Relaxed structures from a DFT study of N2O adsorbed on bare anatase TiO2(101)

They can include metastable forms and reference structures, such as a clean host or a free molecule. Learned potentials proposed many of the starting structures, and made any amorphous part.

A slab (N2O97Ti48), relaxed in r2SCAN+rVV10 with the first 36 atoms held:
147
Lattice="11.3252 0 0 0 10.2475 0 0 0 30" pbc="T T F"
O 3.773 1.525 5
O 7.548 1.525 5
O 11.323 1.525 5
O 1.885 6.649 5
O 5.661 6.649 5
O 9.436 6.649 5
O 1.886 3.627 5.66
O 5.661 3.627 5.66
O 9.436 3.627 5.66
O 3.773 8.751 5.66
O 7.548 8.751 5.66
O 11.323 8.751 5.66
Ti 3.774 3.12 5.878
Ti 7.549 3.12 5.878
Ti 11.324 3.12 5.878
Ti 1.886 8.243 5.878
Ti 5.661 8.243 5.878
Ti 9.436 8.243 5.878
Ti 3.773 0.345 6.408
Ti 7.548 0.345 6.408
Ti 11.323 0.345 6.408
O 3.773 5.083 6.402
O 7.548 5.083 6.402
O 11.323 5.083 6.402
Ti 1.885 5.469 6.408
Ti 5.66 5.469 6.408
Ti 9.435 5.469 6.408
O 1.886 10.207 6.402
O 5.661 10.207 6.402
O 9.436 10.207 6.402
O 3.773 2.171 7.378
O 7.549 2.171 7.378
O 11.324 2.171 7.378
O 1.886 7.295 7.378
O 5.661 7.295 7.378
O 9.436 7.295 7.378
O 7.549 10.164 8.45
O 1.886 5.038 8.454
O 5.66 5.039 8.451
O 9.436 5.039 8.452
O 3.774 10.165 8.45
O 11.323 10.165 8.451
Ti 3.773 1.67 9.32
Ti 7.549 1.67 9.321
Ti 11.324 1.669 9.321
Ti 1.886 6.787 9.322
Ti 5.661 6.792 9.322
Ti 9.436 6.792 9.322
O 1.886 2.069 9.371
O 5.661 2.07 9.37
O 9.436 2.07 9.371
O -0.001 7.191 9.371
O 3.773 7.191 9.371
O 7.549 7.192 9.37
O 3.773 3.564 9.947
O 7.548 3.564 9.946
O 11.324 3.564 9.947
O 1.886 8.688 9.939
O 5.661 8.688 9.94
O 9.436 8.688 9.941
Ti 1.886 3.949 10
Ti 5.661 3.951 9.992
Ti 9.436 3.951 9.992
Ti 0 9.073 9.989
Ti 3.772 9.072 9.987
Ti 7.549 9.074 9.988
O 0 0.609 10.844
O 3.772 0.609 10.844
O 7.548 0.608 10.842
O 1.886 5.729 10.847
O 5.662 5.731 10.844
O 9.436 5.731 10.845
O 1.886 3.52 11.973
O 5.659 3.526 11.962
O 9.438 3.526 11.962
O 3.772 8.65 11.953
O 0 8.65 11.956
O 7.549 8.651 11.957
Ti -0.001 0.188 12.81
Ti 3.772 0.19 12.806
Ti 7.549 0.187 12.81
Ti 1.885 5.3 12.817
Ti 5.662 5.308 12.815
Ti 9.436 5.308 12.815
O 1.886 0.572 12.867
O 5.661 0.575 12.857
O 9.436 0.575 12.857
O -0.001 5.692 12.861
O 3.773 5.692 12.86
O 7.549 5.694 12.861
O 3.773 2.063 13.449
O 7.548 2.067 13.434
O 11.324 2.063 13.449
O 1.886 7.189 13.433
O 5.662 7.19 13.43
O 9.436 7.189 13.432
Ti 1.885 2.463 13.513
Ti 5.662 2.467 13.486
Ti 9.436 2.467 13.487
Ti 0 7.589 13.478
Ti 3.772 7.586 13.473
Ti 7.549 7.591 13.48
O 3.779 9.341 14.341
O 7.549 9.345 14.347
O 11.317 9.342 14.345
O 1.887 4.221 14.361
O 5.661 4.223 14.354
O 9.436 4.223 14.355
O 5.672 1.975 15.431
O 9.426 1.973 15.432
O 3.777 7.093 15.423
O 7.548 7.093 15.429
O 11.324 7.094 15.425
O 1.883 1.968 15.463
Ti 1.889 3.795 16.404
Ti 5.658 3.803 16.399
Ti 9.438 3.802 16.399
O 0 4.19 16.398
O 3.774 4.197 16.394
O 7.547 4.191 16.398
Ti 0.001 8.929 16.381
Ti 3.77 8.934 16.363
Ti 7.549 8.921 16.392
O 1.886 9.327 16.359
O 5.663 9.314 16.378
O 9.434 9.313 16.383
Ti 5.668 1.022 16.927
Ti 9.431 1.023 16.93
Ti 7.548 6.147 16.93
Ti 0.002 6.152 16.928
Ti 3.771 6.158 16.93
Ti 1.876 1.019 16.988
O 3.785 0.519 17.145
O 11.313 0.521 17.144
O 7.548 0.514 17.161
O 1.887 5.649 17.156
O 5.658 5.648 17.159
O 9.437 5.646 17.154
O 1.896 2.643 17.827
O 5.654 2.622 17.806
O 9.436 2.623 17.806
O 7.547 7.749 17.803
O 0.008 7.756 17.796
O 3.756 7.769 17.794
O 1.924 0.025 19.23
N 2.978 10.132 19.763
N 3.966 9.997 20.273
